Relaxed structures from a DFT study of interstitial N at the (103)[010] symmetric tilt grain boundary in C11b WSi2

They can include metastable forms and reference structures, such as a clean host or a free molecule. Learned potentials proposed many of the starting structures, and made any amorphous part.

A periodic cell (NSi140W70), relaxed in r2SCAN with the first 15 atoms held:
211
Lattice="8.029 -6.1993 0 8.029 6.1993 0 0 0 28.3494" pbc="T T T"
Si 8.029 -5.702 0
W 6.423 -3.681 0
W 9.635 -3.681 0
Si 4.817 -1.635 0
Si 8.029 -1.635 0
Si 11.241 -1.635 0
Si 3.212 0.497 0
Si 6.423 0.497 0
Si 9.635 0.497 0
Si 12.846 0.497 0
W 4.817 2.518 0
W 8.029 2.518 0
W 11.241 2.518 0
Si 6.423 4.564 0
Si 9.635 4.564 0
Si 8.029 -4.11 2.024
Si 3.212 -2.028 2.021
Si 6.423 -2.028 2.021
Si 9.636 -2.028 2.021
Si 12.847 -2.028 2.021
W 1.606 0.028 2.036
W 4.817 0.028 2.036
W 8.029 0.028 2.034
W 11.241 0.028 2.037
W 14.452 0.028 2.035
Si 3.212 2.089 2.024
Si 6.424 2.09 2.024
Si 9.635 2.09 2.024
Si 12.847 2.089 2.024
Si 8.03 4.171 2.021
W 4.817 -2.458 4.041
W 8.029 -2.457 4.039
W 11.242 -2.458 4.041
Si 3.212 -0.402 4.039
Si 6.424 -0.402 4.038
Si 9.635 -0.402 4.038
Si 12.847 -0.402 4.039
W 6.423 3.742 4.042
W 9.635 3.742 4.042
Si 8.029 5.798 4.039
Si 6.424 -4.518 4.053
Si 9.635 -4.518 4.053
Si 4.817 1.682 4.052
Si 8.03 1.682 4.053
Si 11.242 1.682 4.052
Si 6.423 -2.893 6.048
Si 9.635 -2.893 6.048
W 8.029 -4.953 6.059
Si 1.607 -0.813 6.07
Si 4.817 -0.814 6.066
Si 8.029 -0.814 6.068
Si 11.242 -0.814 6.066
Si 14.452 -0.812 6.07
W 3.212 1.245 6.062
W 6.422 1.247 6.06
W 9.637 1.247 6.06
W 12.846 1.245 6.062
Si 4.817 3.307 6.052
Si 8.029 3.309 6.05
Si 11.241 3.307 6.051
Si 4.817 -3.31 8.09
Si 8.029 -3.311 8.087
Si 11.241 -3.309 8.09
W 6.413 -1.251 8.064
W 9.645 -1.251 8.064
W 3.214 -1.248 8.081
W 12.844 -1.248 8.081
Si 1.606 0.812 8.073
Si 4.818 0.811 8.07
Si 8.029 0.812 8.066
Si 11.24 0.812 8.07
Si 14.452 0.812 8.073
Si 6.425 2.893 8.088
Si 9.634 2.894 8.088
W 8.029 4.959 8.072
Si 8.029 -5.801 10.101
W 6.421 -3.747 10.102
W 9.637 -3.747 10.102
Si 4.82 -1.684 10.091
Si 8.029 -1.696 10.069
Si 11.238 -1.684 10.091
Si 3.215 0.403 10.105
Si 6.435 0.387 10.084
Si 9.623 0.387 10.084
Si 12.843 0.403 10.105
W 4.821 2.456 10.108
W 8.029 2.476 10.082
W 11.238 2.456 10.108
Si 6.423 4.521 10.089
Si 9.634 4.521 10.089
W 8.029 -0.077 11.991
Si 8.029 -4.189 12.128
Si 3.221 -2.082 12.127
Si 6.421 -2.103 12.133
Si 9.636 -2.103 12.133
Si 12.837 -2.082 12.127
W 1.615 -0.028 12.104
W 4.845 -0.033 12.129
W 11.215 -0.032 12.129
W 14.444 -0.028 12.104
Si 3.22 2.02 12.136
Si 6.434 2.038 12.101
Si 9.624 2.037 12.101
Si 12.837 2.02 12.135
Si 8.029 4.13 12.123
W 8.029 -2.588 14.147
Si 6.386 -0.507 14.148
Si 9.672 -0.508 14.148
N 8.029 0.411 14.135
Si 6.415 -4.589 14.169
Si 9.643 -4.589 14.169
W 4.813 -2.526 14.173
W 11.245 -2.526 14.174
Si 3.236 -0.455 14.173
Si 12.821 -0.456 14.173
Si 4.842 1.636 14.168
Si 11.216 1.635 14.168
W 6.396 3.744 14.175
W 9.662 3.745 14.175
Si 8.029 5.757 14.167
Si 8.03 2.047 14.538
Si 8.028 -4.17 16.206
Si 3.23 -2.057 16.214
Si 6.436 -2.075 16.191
Si 9.621 -2.075 16.191
Si 12.827 -2.057 16.214
W 1.617 -0.012 16.245
W 4.849 -0.013 16.215
W 11.209 -0.013 16.216
W 14.441 -0.011 16.244
Si 3.211 2.039 16.21
Si 12.846 2.039 16.21
W 8.029 0.032 16.348
Si 6.371 2.067 16.294
Si 9.686 2.068 16.294
Si 8.028 4.19 16.263
Si 8.029 -5.776 18.247
W 6.427 -3.719 18.24
W 9.631 -3.719 18.24
Si 3.212 0.426 18.244
Si 12.845 0.426 18.244
Si 4.824 -1.661 18.253
Si 8.028 -1.657 18.272
Si 11.233 -1.661 18.254
Si 6.425 0.413 18.274
Si 9.632 0.414 18.274
W 4.809 2.481 18.253
W 8.028 2.495 18.283
W 11.248 2.481 18.253
Si 6.415 4.544 18.269
Si 9.642 4.544 18.269
Si 4.825 -3.288 20.262
Si 8.029 -3.29 20.259
Si 11.233 -3.288 20.262
W 3.216 -1.229 20.269
W 6.416 -1.228 20.281
W 9.642 -1.228 20.281
W 12.841 -1.229 20.268
Si 1.605 0.833 20.275
Si 4.814 0.832 20.285
Si 8.029 0.834 20.292
Si 11.243 0.833 20.285
Si 14.452 0.833 20.275
Si 6.421 2.916 20.27
Si 9.636 2.916 20.27
W 8.029 4.978 20.278
W 8.029 -4.936 22.288
Si 6.424 -2.876 22.303
Si 9.633 -2.876 22.303
Si 1.606 -0.796 22.28
Si 4.816 -0.796 22.285
Si 8.029 -0.796 22.284
Si 11.241 -0.796 22.286
Si 14.452 -0.796 22.28
W 3.21 1.262 22.288
W 6.42 1.263 22.292
W 9.637 1.263 22.292
W 12.848 1.262 22.288
Si 4.814 3.324 22.301
Si 8.028 3.325 22.302
Si 11.242 3.324 22.301
Si 6.424 -4.506 24.298
Si 9.634 -4.506 24.298
W 4.817 -2.446 24.308
W 8.029 -2.445 24.31
W 11.24 -2.446 24.308
Si 3.211 -0.39 24.312
Si 6.423 -0.39 24.313
Si 9.634 -0.39 24.313
Si 12.847 -0.39 24.311
Si 4.816 1.694 24.299
Si 8.029 1.694 24.299
Si 11.242 1.695 24.299
W 6.422 3.754 24.308
W 9.635 3.753 24.308
Si 8.029 5.81 24.31
Si 8.029 -4.103 26.327
Si 3.211 -2.02 26.331
Si 6.423 -2.02 26.331
Si 9.635 -2.021 26.331
Si 12.847 -2.02 26.331
W 1.605 0.035 26.312
W 4.816 0.035 26.313
W 8.028 0.035 26.313
W 11.24 0.035 26.313
W 14.451 0.035 26.312
Si 3.211 2.096 26.327
Si 6.423 2.097 26.326
Si 9.635 2.097 26.326
Si 12.847 2.096 26.327
Si 8.029 4.179 26.33

A periodic cell (NSi140W70), relaxed in r2SCAN with the first 15 atoms held:
211
Lattice="8.029 -6.1993 0 8.029 6.1993 0 0 0 28.3494" pbc="T T T"
Si 8.029 -5.702 0
W 6.423 -3.681 0
W 9.635 -3.681 0
Si 4.817 -1.635 0
Si 8.029 -1.635 0
Si 11.241 -1.635 0
Si 3.212 0.497 0
Si 6.423 0.497 0
Si 9.635 0.497 0
Si 12.846 0.497 0
W 4.817 2.518 0
W 8.029 2.518 0
W 11.241 2.518 0
Si 6.423 4.564 0
Si 9.635 4.564 0
Si 8.036 -4.113 2.026
Si 3.22 -2.031 2.024
Si 6.432 -2.031 2.023
Si 9.642 -2.031 2.023
Si 12.853 -2.031 2.024
W 1.619 0.025 2.038
W 4.83 0.025 2.038
W 8.042 0.025 2.037
W 11.254 0.025 2.038
W 14.465 0.025 2.038
Si 3.218 2.086 2.026
Si 6.43 2.086 2.026
Si 9.643 2.086 2.026
Si 12.854 2.086 2.026
Si 8.037 4.168 2.024
W 4.827 -2.463 4.045
W 8.036 -2.464 4.047
W 11.246 -2.463 4.045
Si 3.219 -0.407 4.043
Si 6.431 -0.407 4.042
Si 9.641 -0.407 4.042
Si 12.853 -0.407 4.043
W 6.429 3.736 4.044
W 9.643 3.736 4.044
Si 8.036 5.792 4.042
Si 6.431 -4.522 4.058
Si 9.642 -4.522 4.058
Si 4.824 1.677 4.057
Si 8.037 1.677 4.056
Si 11.249 1.677 4.057
W 8.036 -4.961 6.074
Si 6.433 -2.901 6.06
Si 9.639 -2.901 6.06
Si 1.614 -0.822 6.075
Si 4.83 -0.82 6.071
Si 8.036 -0.821 6.076
Si 11.243 -0.82 6.071
Si 14.458 -0.822 6.075
W 3.216 1.239 6.068
W 6.432 1.238 6.064
W 9.64 1.238 6.064
W 12.856 1.239 6.068
Si 4.821 3.299 6.054
Si 8.036 3.3 6.055
Si 11.251 3.299 6.054
Si 4.826 -3.315 8.099
Si 8.036 -3.321 8.113
Si 11.245 -3.315 8.099
W 3.231 -1.254 8.069
W 6.434 -1.26 8.089
W 9.637 -1.26 8.088
W 12.84 -1.254 8.069
Si 1.612 0.8 8.082
Si 4.828 0.804 8.073
Si 8.035 0.806 8.079
Si 11.243 0.804 8.073
Si 14.459 0.8 8.082
Si 6.423 2.882 8.095
Si 9.648 2.882 8.095
W 8.035 4.941 8.079
Si 8.035 -5.846 10.114
W 6.442 -3.758 10.147
W 9.628 -3.759 10.147
Si 4.833 -1.695 10.096
Si 8.034 -1.687 10.111
Si 11.236 -1.695 10.096
Si 3.24 0.394 10.082
Si 6.43 0.401 10.11
Si 9.639 0.401 10.11
Si 12.83 0.394 10.082
W 4.811 2.442 10.103
W 11.258 2.443 10.103
W 8.034 2.457 10.106
Si 6.401 4.508 10.081
Si 9.668 4.508 10.081
W 1.744 -0.095 12.049
W 14.326 -0.095 12.048
Si 3.235 -2.099 12.126
Si 12.832 -2.098 12.125
W 4.833 -0.01 12.116
W 8.037 -0.013 12.114
W 11.239 -0.01 12.115
Si 6.423 2.034 12.136
Si 9.644 2.034 12.135
Si 8.033 4.09 12.12
Si 8.032 -4.048 12.17
Si 6.403 -2.061 12.157
Si 9.664 -2.062 12.157
Si 3.207 2.03 12.16
Si 12.86 2.03 12.16
N 8.037 -5.61 13.05
W 4.793 -2.463 14.19
W 8.03 -2.479 14.182
W 11.267 -2.463 14.19
Si 6.416 -0.453 14.174
Si 9.644 -0.453 14.173
Si 3.188 -0.443 14.164
Si 12.872 -0.444 14.162
Si 4.816 1.652 14.172
Si 8.03 1.656 14.166
Si 11.243 1.651 14.171
W 6.437 3.719 14.176
W 9.623 3.718 14.176
Si 6.338 -4.475 14.273
Si 9.719 -4.477 14.275
Si 8.029 5.693 14.396
Si 8.026 -4.136 16.225
Si 3.195 -2.044 16.209
Si 6.413 -2.043 16.216
Si 9.639 -2.043 16.216
Si 12.858 -2.043 16.209
W 4.801 0.011 16.228
W 8.024 0.005 16.226
W 11.248 0.011 16.227
Si 3.235 2.08 16.243
Si 6.418 2.054 16.205
Si 9.634 2.054 16.205
Si 12.818 2.08 16.242
W 1.596 0.017 16.266
W 14.456 0.017 16.263
Si 8.027 4.1 16.263
W 6.416 -3.706 18.245
W 9.635 -3.705 18.245
Si 8.025 -1.651 18.249
Si 3.218 0.437 18.249
Si 6.419 0.43 18.235
Si 9.632 0.43 18.235
Si 12.833 0.437 18.249
W 4.821 2.493 18.246
W 8.025 2.484 18.246
W 11.229 2.493 18.246
Si 8.025 -5.769 18.252
Si 4.809 -1.648 18.253
Si 11.241 -1.648 18.253
Si 6.417 4.55 18.267
Si 9.633 4.549 18.268
Si 4.811 -3.279 20.255
Si 8.024 -3.278 20.254
Si 11.238 -3.279 20.255
W 3.208 -1.218 20.269
W 6.418 -1.22 20.265
W 9.631 -1.22 20.265
W 12.841 -1.218 20.269
Si 1.602 0.841 20.276
Si 4.816 0.841 20.275
Si 8.024 0.835 20.274
Si 11.232 0.84 20.275
Si 14.447 0.841 20.276
Si 6.421 2.917 20.259
Si 9.628 2.917 20.259
W 8.024 4.98 20.272
W 8.023 -4.93 22.283
Si 6.417 -2.87 22.295
Si 9.629 -2.87 22.295
Si 1.601 -0.789 22.278
Si 4.813 -0.791 22.277
Si 8.023 -0.791 22.275
Si 11.234 -0.791 22.277
Si 14.446 -0.789 22.278
W 3.208 1.269 22.284
W 6.418 1.268 22.285
W 9.629 1.268 22.285
W 12.839 1.269 22.284
Si 4.812 3.33 22.297
Si 8.023 3.329 22.299
Si 11.235 3.329 22.297
Si 6.417 -4.501 24.294
Si 9.629 -4.501 24.294
W 4.812 -2.442 24.305
W 8.023 -2.442 24.304
W 11.234 -2.442 24.305
Si 3.206 -0.386 24.308
Si 6.417 -0.386 24.308
Si 9.628 -0.386 24.308
Si 12.84 -0.386 24.308
Si 4.811 1.698 24.295
Si 8.023 1.698 24.295
Si 11.234 1.698 24.295
W 6.417 3.758 24.305
W 9.629 3.758 24.305
Si 8.023 5.814 24.309
Si 8.023 -4.1 26.325
Si 3.205 -2.018 26.329
Si 6.417 -2.018 26.328
Si 9.628 -2.018 26.328
Si 12.839 -2.018 26.329
W 1.593 0.037 26.311
W 4.804 0.038 26.311
W 8.016 0.038 26.311
W 11.227 0.038 26.311
W 14.438 0.037 26.311
Si 3.205 2.099 26.325
Si 6.417 2.099 26.325
Si 9.628 2.099 26.325
Si 12.84 2.099 26.325
Si 8.022 4.182 26.329

A periodic cell (NSi140W70), relaxed in r2SCAN with the first 15 atoms held:
211
Lattice="8.029 -6.1993 0 8.029 6.1993 0 0 0 28.3494" pbc="T T T"
Si 8.029 -5.702 0
W 6.423 -3.681 0
W 9.635 -3.681 0
Si 4.817 -1.635 0
Si 8.029 -1.635 0
Si 11.241 -1.635 0
Si 3.212 0.497 0
Si 6.423 0.497 0
Si 9.635 0.497 0
Si 12.846 0.497 0
W 4.817 2.518 0
W 8.029 2.518 0
W 11.241 2.518 0
Si 6.423 4.564 0
Si 9.635 4.564 0
Si 8.03 -4.113 2.025
Si 3.212 -2.031 2.022
Si 6.424 -2.031 2.022
Si 9.636 -2.031 2.022
Si 12.847 -2.031 2.022
W 1.606 0.025 2.036
W 4.817 0.025 2.036
W 8.029 0.025 2.036
W 11.241 0.025 2.036
W 14.452 0.025 2.036
Si 3.212 2.087 2.025
Si 6.423 2.086 2.025
Si 9.635 2.087 2.024
Si 12.847 2.087 2.024
Si 8.029 4.168 2.022
W 4.818 -2.463 4.042
W 8.03 -2.463 4.043
W 11.241 -2.463 4.044
Si 3.212 -0.407 4.041
Si 6.424 -0.407 4.04
Si 9.635 -0.408 4.04
Si 12.846 -0.408 4.04
W 6.423 3.737 4.043
W 9.634 3.737 4.042
Si 8.029 5.792 4.04
Si 6.424 -4.523 4.054
Si 9.635 -4.522 4.054
Si 4.818 1.677 4.054
Si 8.03 1.676 4.054
Si 11.241 1.676 4.054
W 8.031 -4.96 6.063
Si 6.424 -2.9 6.052
Si 9.636 -2.899 6.054
Si 1.605 -0.822 6.071
Si 4.819 -0.823 6.071
Si 8.03 -0.82 6.071
Si 11.241 -0.819 6.074
Si 14.451 -0.82 6.071
W 3.212 1.24 6.066
W 6.421 1.239 6.063
W 9.634 1.238 6.061
W 12.847 1.238 6.062
Si 4.817 3.3 6.055
Si 8.028 3.299 6.052
Si 11.241 3.297 6.05
Si 4.822 -3.322 8.094
Si 8.022 -3.312 8.089
Si 11.241 -3.312 8.097
W 3.212 -1.26 8.065
W 6.428 -1.257 8.075
W 9.633 -1.257 8.082
W 12.848 -1.257 8.082
Si 1.603 0.803 8.073
Si 4.82 0.804 8.073
Si 8.028 0.803 8.075
Si 11.241 0.805 8.076
Si 14.453 0.803 8.075
Si 6.431 2.887 8.089
Si 9.63 2.878 8.094
W 8.024 4.943 8.075
Si 8.023 -5.811 10.102
W 6.436 -3.756 10.101
W 9.639 -3.745 10.119
Si 4.832 -1.712 10.088
Si 8.036 -1.69 10.105
Si 11.24 -1.663 10.097
Si 3.211 0.304 10.081
Si 6.429 0.388 10.102
Si 9.634 0.403 10.109
Si 12.847 0.403 10.109
W 8.016 2.443 10.101
W 11.241 2.449 10.091
W 4.813 2.454 10.119
Si 6.416 4.51 10.105
Si 9.619 4.488 10.088
Si 3.211 1.875 11.908
Si 3.211 -2.117 12.123
Si 6.452 -2.116 12.134
W 1.554 -0.119 12.079
W 4.87 -0.118 12.079
W 8.024 -0.019 12.124
W 11.241 0.024 12.095
W 14.458 -0.019 12.124
Si 9.626 2.03 12.139
Si 12.855 2.03 12.139
Si 7.999 4.083 12.134
Si 8.066 -4.188 12.163
Si 9.647 -2.038 12.154
Si 12.834 -2.038 12.154
Si 6.386 2.011 12.163
N 3.211 2.077 13.619
Si 3.211 -0.524 14.147
Si 9.625 -4.665 14.171
Si 6.444 -4.552 14.181
W 4.831 -2.514 14.173
W 8.05 -2.505 14.181
W 11.241 -2.197 14.241
Si 6.434 -0.495 14.166
Si 9.598 -0.393 14.194
Si 12.883 -0.392 14.195
Si 4.825 1.535 14.171
Si 8.008 1.647 14.181
Si 11.241 1.66 14.181
W 6.402 3.695 14.181
W 9.62 3.686 14.173
Si 8.017 5.704 14.165
Si 8.042 -4.123 16.23
Si 3.211 -2.064 16.204
Si 6.421 -2.058 16.21
Si 9.626 -2.031 16.225
Si 12.855 -2.031 16.225
W 1.622 0.014 16.225
W 4.802 0.014 16.225
W 8.011 0.009 16.238
W 14.471 0.009 16.238
Si 6.41 2.076 16.23
Si 9.628 2.056 16.213
Si 12.853 2.056 16.213
Si 8.03 4.142 16.21
W 11.241 0.041 16.291
Si 3.211 2.115 16.331
Si 8.035 -5.763 18.246
W 6.425 -3.71 18.248
Si 4.816 -1.653 18.248
Si 3.211 0.436 18.245
Si 6.417 0.437 18.246
Si 9.631 0.437 18.249
Si 12.85 0.437 18.249
W 8.027 2.489 18.248
Si 9.635 4.546 18.248
W 9.626 -3.699 18.271
Si 8.023 -1.645 18.258
Si 11.24 -1.632 18.269
W 4.826 2.5 18.271
W 11.241 2.499 18.25
Si 6.428 4.555 18.258
Si 4.816 -3.279 20.254
Si 8.023 -3.275 20.266
Si 11.241 -3.274 20.269
W 3.212 -1.214 20.267
W 6.418 -1.219 20.271
W 9.629 -1.216 20.279
W 12.852 -1.216 20.279
Si 1.605 0.843 20.28
Si 4.817 0.843 20.28
Si 8.026 0.842 20.277
Si 11.24 0.842 20.276
Si 14.454 0.842 20.277
Si 6.429 2.924 20.266
Si 9.635 2.92 20.255
W 8.034 4.981 20.271
W 8.028 -4.93 22.291
Si 6.42 -2.869 22.299
Si 9.633 -2.868 22.301
Si 1.607 -0.789 22.279
Si 4.816 -0.789 22.279
Si 8.027 -0.789 22.28
Si 11.24 -0.788 22.279
Si 14.454 -0.789 22.28
W 3.211 1.271 22.291
W 6.424 1.269 22.291
W 9.634 1.271 22.288
W 12.846 1.271 22.288
Si 4.818 3.331 22.301
Si 8.031 3.331 22.299
Si 11.24 3.331 22.296
Si 6.423 -4.5 24.297
Si 9.634 -4.5 24.297
W 4.816 -2.44 24.308
W 8.027 -2.441 24.309
W 11.24 -2.441 24.309
Si 3.211 -0.385 24.31
Si 6.423 -0.386 24.31
Si 9.634 -0.385 24.31
Si 12.846 -0.385 24.31
Si 4.818 1.699 24.298
Si 8.03 1.699 24.297
Si 11.241 1.699 24.295
W 6.424 3.759 24.309
W 9.636 3.759 24.308
Si 8.029 5.814 24.31
Si 8.028 -4.1 26.326
Si 3.212 -2.018 26.329
Si 6.423 -2.018 26.329
Si 9.635 -2.018 26.329
Si 12.846 -2.018 26.329
W 1.605 0.038 26.314
W 4.817 0.038 26.314
W 8.028 0.038 26.314
W 11.24 0.038 26.313
W 14.451 0.038 26.314
Si 3.211 2.099 26.326
Si 6.423 2.099 26.326
Si 9.635 2.099 26.325
Si 12.846 2.099 26.325
Si 8.029 4.181 26.329

A periodic cell (NSi140W70), relaxed in r2SCAN with the first 15 atoms held:
211
Lattice="8.029 -6.1993 0 8.029 6.1993 0 0 0 28.3494" pbc="T T T"
Si 8.029 -5.702 0
W 6.423 -3.681 0
W 9.635 -3.681 0
Si 4.817 -1.635 0
Si 8.029 -1.635 0
Si 11.241 -1.635 0
Si 3.212 0.497 0
Si 6.423 0.497 0
Si 9.635 0.497 0
Si 12.846 0.497 0
W 4.817 2.518 0
W 8.029 2.518 0
W 11.241 2.518 0
Si 6.423 4.564 0
Si 9.635 4.564 0
Si 8.029 -4.107 2.024
Si 3.212 -2.024 2.021
Si 6.423 -2.024 2.021
Si 9.636 -2.024 2.021
Si 12.847 -2.024 2.021
W 1.606 0.031 2.038
W 4.817 0.031 2.039
W 8.029 0.031 2.038
W 11.241 0.031 2.039
W 14.452 0.031 2.038
Si 3.212 2.092 2.024
Si 6.423 2.092 2.025
Si 9.635 2.092 2.025
Si 12.847 2.092 2.024
Si 8.03 4.175 2.022
W 4.817 -2.453 4.045
W 8.029 -2.453 4.044
W 11.241 -2.453 4.045
Si 3.211 -0.397 4.04
Si 6.423 -0.396 4.04
Si 9.635 -0.396 4.04
Si 12.847 -0.397 4.04
W 6.424 3.747 4.045
W 9.635 3.747 4.045
Si 8.029 5.803 4.04
Si 6.424 -4.512 4.054
Si 9.635 -4.512 4.054
Si 4.817 1.688 4.054
Si 8.03 1.688 4.054
Si 11.242 1.688 4.054
W 8.029 -4.948 6.065
Si 6.423 -2.885 6.05
Si 9.635 -2.885 6.05
Si 1.606 -0.807 6.072
Si 4.815 -0.805 6.068
Si 8.029 -0.805 6.069
Si 11.243 -0.805 6.068
Si 14.453 -0.807 6.072
W 3.211 1.253 6.065
W 6.423 1.254 6.066
W 9.636 1.254 6.066
W 12.847 1.253 6.065
Si 4.817 3.314 6.054
Si 8.029 3.314 6.054
Si 11.241 3.314 6.054
Si 4.82 -3.299 8.093
Si 8.029 -3.299 8.089
Si 11.238 -3.299 8.093
W 3.213 -1.24 8.084
W 6.417 -1.235 8.072
W 9.642 -1.235 8.072
W 12.846 -1.24 8.084
Si 1.604 0.819 8.073
Si 4.816 0.822 8.071
Si 8.029 0.822 8.067
Si 11.242 0.822 8.071
Si 14.454 0.82 8.073
Si 6.421 2.9 8.099
Si 9.637 2.9 8.099
W 8.029 4.955 8.083
Si 8.029 -5.792 10.102
W 6.427 -3.727 10.103
W 9.632 -3.727 10.103
Si 4.818 -1.67 10.089
Si 8.029 -1.653 10.072
Si 11.24 -1.67 10.088
Si 3.202 0.417 10.096
Si 6.419 0.405 10.097
Si 9.64 0.405 10.097
Si 12.856 0.417 10.096
W 4.809 2.468 10.113
W 8.029 2.46 10.125
W 11.249 2.468 10.113
Si 6.421 4.522 10.095
Si 9.636 4.522 10.095
W 8.029 0.033 12.029
Si 8.029 -4.195 12.147
Si 3.222 -2.067 12.132
Si 6.423 -2.094 12.102
Si 9.635 -2.095 12.103
Si 12.836 -2.067 12.132
W 1.618 -0.017 12.095
W 4.845 -0.009 12.123
W 11.214 -0.009 12.123
W 14.441 -0.018 12.095
Si 3.207 2.032 12.136
Si 12.851 2.032 12.136
Si 6.416 2.055 12.149
Si 9.642 2.055 12.149
Si 8.029 4.156 12.135
Si 6.434 -4.594 14.175
Si 9.624 -4.594 14.175
W 8.03 -2.606 14.174
W 4.831 -2.506 14.175
W 11.228 -2.506 14.175
Si 6.22 -0.47 14.175
N 8.03 -0.488 14.176
Si 9.839 -0.47 14.175
Si 3.22 -0.443 14.175
Si 12.838 -0.443 14.175
Si 4.809 1.67 14.175
Si 11.249 1.671 14.175
Si 8.029 1.907 14.176
W 6.394 3.76 14.175
W 9.664 3.76 14.175
Si 8.029 5.775 14.175
Si 8.029 -4.195 16.202
Si 3.222 -2.066 16.218
Si 6.424 -2.094 16.247
Si 9.633 -2.094 16.247
Si 12.836 -2.066 16.218
W 4.845 -0.009 16.227
W 11.214 -0.009 16.227
Si 3.207 2.032 16.214
Si 12.851 2.032 16.214
Si 6.416 2.055 16.201
Si 9.642 2.055 16.201
Si 8.029 4.157 16.215
W 1.618 -0.018 16.254
W 8.029 0.034 16.322
W 14.441 -0.018 16.254
Si 8.029 -5.792 18.247
W 6.427 -3.727 18.246
W 9.631 -3.727 18.246
W 4.809 2.468 18.237
W 8.029 2.46 18.224
W 11.249 2.469 18.237
Si 4.819 -1.67 18.261
Si 8.029 -1.653 18.278
Si 11.239 -1.67 18.261
Si 3.202 0.417 18.253
Si 6.418 0.405 18.254
Si 9.64 0.405 18.254
Si 12.856 0.417 18.253
Si 6.421 4.522 18.255
Si 9.636 4.522 18.254
Si 4.821 -3.299 20.257
Si 8.029 -3.298 20.26
Si 11.238 -3.299 20.257
W 3.213 -1.24 20.266
W 6.417 -1.234 20.278
W 9.642 -1.234 20.278
W 12.845 -1.24 20.266
Si 1.604 0.82 20.276
Si 4.816 0.822 20.279
Si 8.029 0.822 20.283
Si 11.242 0.822 20.279
Si 14.454 0.82 20.276
Si 6.421 2.9 20.251
Si 9.637 2.9 20.251
W 8.029 4.956 20.267
W 8.029 -4.947 22.285
Si 6.423 -2.884 22.299
Si 9.635 -2.884 22.299
Si 1.605 -0.806 22.277
Si 4.815 -0.805 22.281
Si 8.029 -0.804 22.281
Si 11.243 -0.805 22.281
Si 14.453 -0.806 22.277
W 3.211 1.253 22.285
W 6.422 1.255 22.283
W 9.636 1.255 22.283
W 12.847 1.253 22.285
Si 4.817 3.314 22.296
Si 8.029 3.314 22.295
Si 11.241 3.314 22.296
Si 6.424 -4.512 24.296
Si 9.635 -4.512 24.296
W 4.817 -2.452 24.305
W 8.029 -2.452 24.306
W 11.241 -2.452 24.305
Si 3.211 -0.396 24.309
Si 6.423 -0.396 24.309
Si 9.635 -0.396 24.309
Si 12.847 -0.396 24.309
Si 4.817 1.688 24.296
Si 8.029 1.688 24.295
Si 11.241 1.688 24.296
W 6.423 3.747 24.305
W 9.635 3.747 24.305
Si 8.029 5.803 24.309
Si 8.029 -4.107 26.325
Si 3.211 -2.024 26.328
Si 6.423 -2.024 26.328
Si 9.635 -2.024 26.328
Si 12.847 -2.024 26.328
W 1.605 0.031 26.311
W 4.817 0.031 26.311
W 8.028 0.031 26.311
W 11.24 0.031 26.311
W 14.451 0.031 26.311
Si 3.212 2.092 26.325
Si 6.423 2.093 26.325
Si 9.635 2.093 26.325
Si 12.847 2.093 26.325
Si 8.029 4.175 26.328
